Relaxed structures from a DFT study of an adatom of S on the S face on free-standing monolayer MoSSe (Janus 2H)

They can include metastable forms and reference structures, such as a clean host or a free molecule. Learned potentials proposed many of the starting structures, and made any amorphous part.

A slab (Mo36S37Se36, charge -2), relaxed in r2SCAN+rVV10:
109
Lattice="19.4219 0 0 -9.7109 16.8198 0 0 0 19" pbc="T T F"
Se 8.099 15.888 6.789
Se 16.189 1.847 6.935
Se -0.006 1.851 6.931
Se 3.234 1.867 6.931
Se 6.473 1.867 6.928
Se 9.714 1.868 6.928
Se 12.951 1.869 6.93
Se -1.618 4.656 6.935
Se 1.612 4.667 6.933
Se 4.854 4.671 6.929
Se 8.094 4.673 6.929
Se 11.333 4.673 6.927
Se 14.576 4.67 6.929
Se -3.233 7.474 6.934
Se -0.001 7.474 6.935
Se 3.235 7.477 6.932
Se 6.475 7.478 6.928
Se 9.714 7.478 6.927
Se 12.954 7.478 6.93
Se -4.854 10.282 6.934
Se -1.617 10.279 6.934
Se 1.62 10.281 6.934
Se 4.857 10.289 6.93
Se 8.095 10.281 6.929
Se 11.333 10.287 6.929
Se -6.486 13.09 6.934
Se -3.238 13.081 6.934
Se 0.004 13.081 6.934
Se 3.254 13.091 6.934
Se 6.491 13.097 6.931
Se 9.695 13.096 6.934
Se -8.11 15.889 6.931
Se -4.862 15.881 6.932
Se -1.617 15.882 6.932
Se 1.628 15.881 6.93
Se 4.878 15.893 6.931
Mo 3.247 0.011 8.625
Mo 12.936 0.016 8.624
Mo 1.633 2.805 8.626
Mo 4.856 2.803 8.619
Mo 8.093 2.802 8.617
Mo 11.331 2.805 8.619
Mo 14.547 2.812 8.625
Mo 17.805 2.793 8.623
Mo -3.231 5.605 8.624
Mo -0.004 5.604 8.625
Mo 3.234 5.608 8.62
Mo 6.473 5.607 8.617
Mo 9.715 5.609 8.616
Mo 12.956 5.609 8.618
Mo -4.852 8.412 8.622
Mo -1.617 8.412 8.625
Mo 1.618 8.411 8.623
Mo 4.853 8.415 8.619
Mo 8.095 8.41 8.618
Mo 11.336 8.414 8.618
Mo -6.472 11.218 8.624
Mo -3.234 11.213 8.624
Mo 0.001 11.213 8.624
Mo 3.239 11.218 8.624
Mo 6.483 11.196 8.624
Mo 9.709 11.192 8.624
Mo -4.859 14.014 8.624
Mo -1.617 14.015 8.623
Mo 1.624 14.015 8.624
Mo 4.869 14.024 8.622
Mo 11.322 14.022 8.622
Mo 8.092 14.138 8.619
Mo -3.237 16.816 8.62
Mo 0.004 16.814 8.619
Mo 6.581 16.757 8.62
Mo 9.619 16.766 8.617
S 0.002 1.846 10.138
S 16.181 1.844 10.132
S 3.241 1.87 10.147
S 6.475 1.867 10.141
S 9.712 1.867 10.139
S 12.944 1.873 10.146
S -1.618 4.658 10.148
S 1.617 4.671 10.148
S 4.855 4.673 10.141
S 8.094 4.673 10.137
S 11.333 4.675 10.139
S 14.569 4.675 10.148
S -3.234 7.475 10.147
S 0 7.475 10.147
S 3.237 7.477 10.144
S 6.474 7.477 10.139
S 9.715 7.477 10.139
S 12.952 7.477 10.143
S -4.854 10.281 10.146
S -1.617 10.279 10.148
S 1.62 10.281 10.146
S 4.857 10.282 10.147
S 8.095 10.274 10.145
S 11.333 10.28 10.148
S -6.485 13.089 10.147
S -3.237 13.081 10.147
S 0.003 13.082 10.146
S 3.253 13.091 10.146
S 6.498 13.092 10.136
S 9.688 13.091 10.132
S -8.111 15.897 10.137
S -4.856 15.884 10.147
S -1.617 15.884 10.143
S 1.622 15.884 10.147
S 4.877 15.901 10.135
S 8.097 15.887 10.245
S 8.103 15.887 12.211

A slab (Mo36S37Se36, charge -2, net moment 2 μB), relaxed in r2SCAN+rVV10:
109
Lattice="19.4219 0 0 -9.7109 16.8198 0 0 0 19" pbc="T T F"
Se 0.004 1.884 6.944
Se 16.185 1.884 6.944
Se 6.466 13.075 6.943
Se 9.723 13.075 6.943
Se -8.078 15.882 6.943
Se 4.845 15.882 6.943
Se 3.239 1.87 6.956
Se 6.476 1.87 6.956
Se 9.713 1.87 6.956
Se 12.95 1.87 6.955
Se -1.617 4.676 6.959
Se 1.621 4.678 6.957
Se 4.857 4.674 6.956
Se 8.094 4.673 6.956
Se 11.331 4.674 6.956
Se 14.568 4.678 6.957
Se -3.234 7.478 6.959
Se 0.001 7.478 6.959
Se 3.238 7.477 6.957
Se 6.475 7.476 6.955
Se 9.713 7.476 6.955
Se 12.951 7.477 6.957
Se -4.852 10.28 6.959
Se -1.616 10.28 6.961
Se 1.619 10.28 6.959
Se 4.854 10.277 6.956
Se 8.094 10.28 6.954
Se 11.335 10.277 6.956
Se -6.47 13.082 6.957
Se -3.234 13.082 6.959
Se 0.001 13.082 6.959
Se 3.237 13.082 6.957
Se -4.849 15.885 6.956
Se -1.617 15.885 6.957
Se 1.616 15.885 6.956
Se 8.095 15.887 6.983
Mo 0.036 0.021 8.632
Mo 6.478 0.002 8.644
Mo 9.711 0.002 8.643
Mo 16.153 0.021 8.632
Mo -1.616 2.801 8.64
Mo 1.617 2.807 8.641
Mo 4.858 2.805 8.642
Mo 8.094 2.804 8.643
Mo 11.331 2.805 8.642
Mo 14.571 2.807 8.64
Mo -3.234 5.61 8.645
Mo 0.001 5.61 8.645
Mo 3.241 5.609 8.644
Mo 6.475 5.608 8.643
Mo 9.713 5.608 8.642
Mo 12.948 5.609 8.644
Mo -4.853 8.411 8.646
Mo -1.617 8.411 8.647
Mo 1.62 8.412 8.646
Mo 4.857 8.409 8.643
Mo 8.094 8.411 8.641
Mo 11.331 8.409 8.643
Mo -6.47 11.214 8.644
Mo -3.236 11.215 8.647
Mo 0.003 11.215 8.647
Mo 3.237 11.214 8.644
Mo 6.473 11.215 8.639
Mo 9.716 11.215 8.639
Mo -8.093 14.019 8.639
Mo -4.852 14.016 8.644
Mo -1.616 14.018 8.646
Mo 1.619 14.016 8.644
Mo 4.86 14.019 8.639
Mo 8.094 13.978 8.631
Mo -6.471 16.817 8.64
Mo 3.238 16.818 8.64
S 8.094 15.886 10.113
S 0.005 1.871 10.159
S 3.238 1.869 10.157
S 6.476 1.871 10.161
S 9.713 1.871 10.16
S 12.95 1.87 10.157
S 16.184 1.871 10.159
S -1.617 4.67 10.161
S 1.622 4.675 10.161
S 4.858 4.673 10.161
S 8.094 4.673 10.16
S 11.33 4.673 10.161
S 14.567 4.675 10.161
S -3.235 7.477 10.165
S 0.002 7.477 10.165
S 3.24 7.477 10.163
S 6.477 7.477 10.16
S 9.712 7.477 10.16
S 12.949 7.477 10.162
S -4.854 10.28 10.164
S -1.616 10.28 10.165
S 1.621 10.28 10.164
S 4.857 10.279 10.16
S 8.094 10.28 10.156
S 11.332 10.279 10.16
S -6.475 13.085 10.16
S -3.235 13.084 10.164
S 0.002 13.084 10.164
S 3.242 13.085 10.159
S 6.476 13.08 10.158
S 9.713 13.08 10.158
S -8.088 15.888 10.159
S -4.852 15.887 10.16
S -1.616 15.887 10.162
S 1.619 15.887 10.16
S 4.854 15.889 10.158
S 8.096 15.887 12.057

A slab (Mo36S37Se36, charge +1, net moment 1 μB), relaxed in rev-vdW-DF2:
109
Lattice="19.416 0 0 -9.708 16.8147 0 0 0 19" pbc="T T F"
Se 3.248 1.868 6.923
Se 6.477 1.868 6.936
Se 9.708 1.868 6.937
Se 12.94 1.868 6.938
Se 16.167 1.863 6.928
Se -1.622 4.688 6.922
Se 1.623 4.68 6.927
Se 4.855 4.672 6.937
Se 8.091 4.672 6.935
Se 11.324 4.671 6.935
Se 14.558 4.672 6.932
Se -3.238 7.478 6.937
Se 0.001 7.475 6.941
Se 3.239 7.478 6.937
Se 6.473 7.474 6.936
Se 9.706 7.473 6.934
Se 12.942 7.475 6.935
Se -4.855 10.276 6.937
Se -1.617 10.278 6.939
Se 1.619 10.276 6.941
Se 4.853 10.276 6.939
Se 8.089 10.275 6.937
Se 11.326 10.274 6.936
Se -6.469 13.074 6.938
Se -3.234 13.077 6.939
Se 0 13.078 6.941
Se 3.237 13.079 6.942
Se 6.47 13.075 6.94
Se 9.706 13.075 6.936
Se -8.079 15.868 6.921
Se -4.852 15.88 6.941
Se -1.616 15.881 6.939
Se 1.619 15.879 6.941
Se 4.853 15.879 6.942
Se 8.082 15.873 6.931
Se 0 1.868 6.965
Mo 3.226 0.006 8.641
Mo 6.474 0.001 8.646
Mo 9.71 0.001 8.647
Mo 12.944 0.002 8.649
Mo 16.182 0.001 8.648
Mo 1.655 2.817 8.635
Mo 4.856 2.798 8.642
Mo 8.091 2.805 8.644
Mo 11.324 2.803 8.645
Mo 14.561 2.805 8.643
Mo 17.763 2.832 8.633
Mo 0 5.597 8.643
Mo 3.233 5.61 8.644
Mo 6.473 5.605 8.644
Mo 9.708 5.607 8.643
Mo 12.943 5.606 8.642
Mo 16.176 5.603 8.641
Mo -4.855 8.408 8.645
Mo -1.619 8.41 8.647
Mo 1.62 8.406 8.648
Mo 4.857 8.409 8.646
Mo 8.091 8.407 8.644
Mo 11.323 8.405 8.644
Mo -6.473 11.209 8.645
Mo -3.238 11.208 8.647
Mo 0.002 11.209 8.649
Mo 3.237 11.21 8.649
Mo 6.471 11.207 8.647
Mo 9.709 11.208 8.644
Mo -8.091 14.011 8.643
Mo -4.852 14.01 8.646
Mo -1.618 14.014 8.648
Mo 1.618 14.011 8.65
Mo 4.858 14.012 8.65
Mo 8.088 14.011 8.645
Mo 9.721 16.772 8.635
S -0.026 1.866 10.127
S 3.241 1.872 10.181
S 6.476 1.869 10.18
S 9.707 1.87 10.181
S 12.943 1.874 10.181
S 16.175 1.872 10.182
S -1.624 4.678 10.182
S 1.624 4.67 10.18
S 4.854 4.671 10.176
S 8.091 4.673 10.179
S 11.325 4.672 10.178
S 14.557 4.673 10.179
S -3.238 7.472 10.178
S -0.002 7.468 10.179
S 3.24 7.476 10.182
S 6.474 7.472 10.18
S 9.706 7.473 10.18
S 12.942 7.474 10.178
S -4.857 10.274 10.181
S -1.618 10.276 10.183
S 1.619 10.274 10.184
S 4.854 10.275 10.183
S 8.091 10.275 10.18
S 11.326 10.273 10.179
S -6.472 13.077 10.179
S -3.236 13.077 10.183
S -0.003 13.078 10.184
S 3.238 13.079 10.185
S 6.475 13.074 10.183
S 9.707 13.075 10.18
S -8.087 15.872 10.183
S -4.861 15.884 10.176
S -1.618 15.883 10.182
S 1.619 15.881 10.184
S 4.855 15.882 10.184
S 8.094 15.876 10.182
S -0.037 1.863 12.079

A slab (Mo36S37Se36), relaxed in rev-vdW-DF2:
109
Lattice="19.416 0 0 -9.708 16.8147 0 0 0 19" pbc="T T F"
Se 0.003 1.884 6.925
Se 3.237 1.869 6.943
Se 6.473 1.868 6.946
Se 9.707 1.868 6.946
Se 12.944 1.869 6.942
Se 16.177 1.884 6.925
Se -1.618 4.675 6.945
Se 1.619 4.676 6.944
Se 4.854 4.671 6.946
Se 8.09 4.671 6.946
Se 11.326 4.671 6.945
Se 14.561 4.676 6.943
Se -3.236 7.475 6.948
Se 0 7.475 6.948
Se 3.235 7.474 6.948
Se 6.472 7.473 6.946
Se 9.708 7.473 6.945
Se 12.945 7.474 6.947
Se -4.852 10.275 6.948
Se -1.618 10.276 6.95
Se 1.616 10.275 6.948
Se 4.85 10.272 6.944
Se 8.09 10.275 6.942
Se 11.33 10.272 6.943
Se -6.468 13.076 6.945
Se -3.234 13.077 6.948
Se -0.001 13.077 6.948
Se 3.232 13.076 6.945
Se 6.46 13.068 6.925
Se 9.721 13.068 6.925
Se -8.075 15.875 6.925
Se -4.848 15.879 6.944
Se -1.618 15.88 6.948
Se 1.612 15.879 6.944
Se 4.839 15.875 6.925
Se 8.09 15.881 6.952
Mo 0.03 0.017 8.627
Mo 16.15 0.017 8.627
Mo 1.614 2.805 8.646
Mo 14.566 2.805 8.646
Mo 17.798 2.798 8.643
Mo 6.468 11.212 8.646
Mo 9.712 11.212 8.646
Mo 4.858 14.015 8.643
Mo 8.09 13.978 8.627
Mo 11.322 14.015 8.643
Mo -6.471 16.81 8.646
Mo 3.235 16.81 8.646
Mo 6.472 0.001 8.654
Mo 9.708 0.001 8.653
Mo 4.854 2.802 8.652
Mo 8.09 2.803 8.653
Mo 11.326 2.802 8.651
Mo -3.237 5.605 8.653
Mo 0.001 5.605 8.653
Mo 3.237 5.605 8.654
Mo 6.472 5.605 8.653
Mo 9.708 5.605 8.653
Mo 12.943 5.605 8.653
Mo -4.854 8.407 8.655
Mo -1.618 8.407 8.656
Mo 1.618 8.407 8.656
Mo 4.854 8.407 8.653
Mo 8.09 8.408 8.651
Mo 11.326 8.407 8.653
Mo -6.472 11.208 8.653
Mo -3.236 11.21 8.656
Mo 0 11.21 8.656
Mo 3.236 11.208 8.653
Mo -4.853 14.013 8.653
Mo -1.618 14.012 8.656
Mo 1.617 14.013 8.653
S 8.09 15.881 10.128
S 0.002 1.864 10.177
S 3.233 1.867 10.18
S 6.471 1.869 10.187
S 9.709 1.869 10.187
S 12.947 1.867 10.18
S 16.178 1.864 10.177
S -1.618 4.664 10.182
S 1.618 4.67 10.185
S 4.854 4.67 10.187
S 8.09 4.671 10.187
S 11.326 4.67 10.186
S 14.562 4.67 10.185
S -3.236 7.472 10.189
S 0 7.472 10.189
S 3.237 7.473 10.188
S 6.473 7.474 10.187
S 9.707 7.474 10.186
S 12.943 7.473 10.188
S -4.855 10.276 10.189
S -1.618 10.276 10.19
S 1.619 10.276 10.189
S 4.855 10.276 10.185
S 8.09 10.279 10.18
S 11.325 10.276 10.185
S -6.478 13.081 10.182
S -3.237 13.079 10.189
S 0.001 13.079 10.189
S 3.242 13.082 10.182
S 6.477 13.079 10.177
S 9.703 13.079 10.177
S -8.093 15.884 10.178
S -4.855 15.881 10.186
S -1.618 15.882 10.188
S 1.619 15.882 10.185
S 4.857 15.885 10.177
S 8.091 15.881 12.075
